Relaxed structures from a DFT study of N on O's site next to Sb on Sn's site in SnO2 (P42/mnm)

They can include metastable forms, forms that only their symmetry keeps from distorting, and reference structures, such as a clean host or a free molecule. Many lattices were held, and may come from another functional. Learned potentials proposed many of the starting structures, and made any amorphous part.

A supercell with the defect (1 N, 79 O, 1 Sb and 39 Sn atoms), relaxed in r2SCAN:
120
Lattice="9.5191 -4.7596 -6.4013 -4.7596 -9.5191 6.4013 -9.5191 4.7596 -6.4013" pbc="T T T"
O 0.918 -0.915 -11.242
O 1.447 -3.293 -9.606
O -1.45 -1.446 -9.608
Sn 0.005 -0.002 -9.605
O -3.278 1.438 -9.614
O -3.834 -5.688 -7.995
O -0.927 -3.83 -8.001
O 3.838 -3.84 -8.007
Sn -2.379 -2.371 -7.999
Sn 2.383 -2.383 -8.002
O -3.837 -0.918 -8.004
O 0.928 -0.924 -8.008
O -5.687 0.943 -8.003
O -3.35 -8.059 -6.377
O -1.466 -6.228 -6.409
O 3.304 -6.221 -6.403
Sn -4.759 -4.756 -6.401
Sn -0.004 -4.762 -6.404
Sn 4.757 -4.764 -6.401
O -3.306 -3.304 -6.406
O 1.459 -3.313 -6.407
O 6.199 -3.296 -6.396
O -6.218 -1.454 -6.401
O -1.455 -1.452 -6.403
Sn -4.767 0.009 -6.405
O -8.03 1.41 -6.373
O -3.293 1.45 -6.399
O -5.65 -8.627 -4.884
O -0.929 -8.596 -4.804
O 3.84 -8.591 -4.8
Sn -7.141 -7.138 -4.812
Sn -2.373 -7.13 -4.794
Sn 2.378 -7.141 -4.801
Sn 7.129 -7.14 -4.793
O -3.83 -5.681 -4.802
O 0.912 -5.697 -4.807
O 5.68 -5.686 -4.796
O -5.684 -3.835 -4.799
O -0.932 -3.841 -4.804
O 3.838 -3.84 -4.807
Sn -7.141 -2.381 -4.799
Sn -2.387 -2.382 -4.804
Sn 2.385 -2.386 -4.804
O -8.602 -0.934 -4.792
O -3.841 -0.931 -4.81
O 0.935 -0.934 -4.817
O -5.668 0.915 -4.786
Sn -7.118 2.361 -4.802
O -1.465 -10.967 -3.204
Sn 0 -9.518 -3.203
Sn 4.762 -9.523 -3.198
O -3.31 -8.064 -3.207
O 1.455 -8.064 -3.2
O 6.216 -8.062 -3.192
O -6.191 -6.243 -3.214
O -1.455 -6.21 -3.195
O 3.301 -6.213 -3.201
Sn -9.524 -4.765 -3.201
Sn -4.756 -4.76 -3.201
Sn 0.007 -4.755 -3.202
Sn 4.749 -4.75 -3.198
O -8.067 -3.309 -3.199
O -3.305 -3.309 -3.197
O 1.474 -3.329 -3.216
O -10.971 -1.451 -3.196
O -6.212 -1.462 -3.197
O -1.488 -1.44 -3.217
Sn -9.523 0.003 -3.2
Sn -4.746 -0.014 -3.197
Sn 0.036 -0.033 -3.178
O -3.294 1.447 -3.192
Sn 2.369 -11.889 -1.592
O 0.919 -10.44 -1.601
O -5.679 -8.598 -1.607
O -0.928 -8.594 -1.603
O 3.836 -8.594 -1.602
Sn -7.133 -7.143 -1.601
Sn -2.379 -7.138 -1.598
Sn 2.379 -7.138 -1.6
O -8.58 -5.685 -1.605
O -3.832 -5.683 -1.599
O 0.918 -5.69 -1.601
O -10.45 -3.847 -1.592
O -5.689 -3.844 -1.601
O -0.914 -3.825 -1.595
Sn -11.907 -2.394 -1.607
Sn -7.144 -2.384 -1.601
Sn -2.362 -2.373 -1.607
Sn 2.356 -2.352 -1.592
O -8.597 -0.925 -1.6
O -3.826 -0.928 -1.591
N 0.916 -0.915 -1.558
O -1.448 -10.979 -0.006
O 3.295 -10.958 0.005
Sn -4.755 -9.52 0.006
Sn -0.003 -9.516 0.002
O -3.306 -8.058 -0.001
O 1.454 -8.064 0
O -10.925 -6.247 0.029
O -6.202 -6.223 0.003
O -1.452 -6.208 -0.002
Sn -9.508 -4.773 0.004
Sn -4.755 -4.754 -0.001
Sn 0.009 -4.761 0.004
O -8.064 -3.31 0.001
O -3.291 -3.291 -0.007
O -1.458 -1.408 0.025
Sb 0.035 -0.033 -0.04
O 0.932 -10.438 1.599
O -5.668 -8.608 1.625
O -0.927 -8.592 1.6
Sn -7.124 -7.152 1.607
Sn -2.376 -7.129 1.598
O -8.575 -5.684 1.611
O -3.824 -5.665 1.597
O -0.926 -3.825 1.598
O -1.429 -10.993 3.185
O -3.319 -8.027 3.185
O -6.206 -6.222 3.21
O -5.697 -8.581 4.871
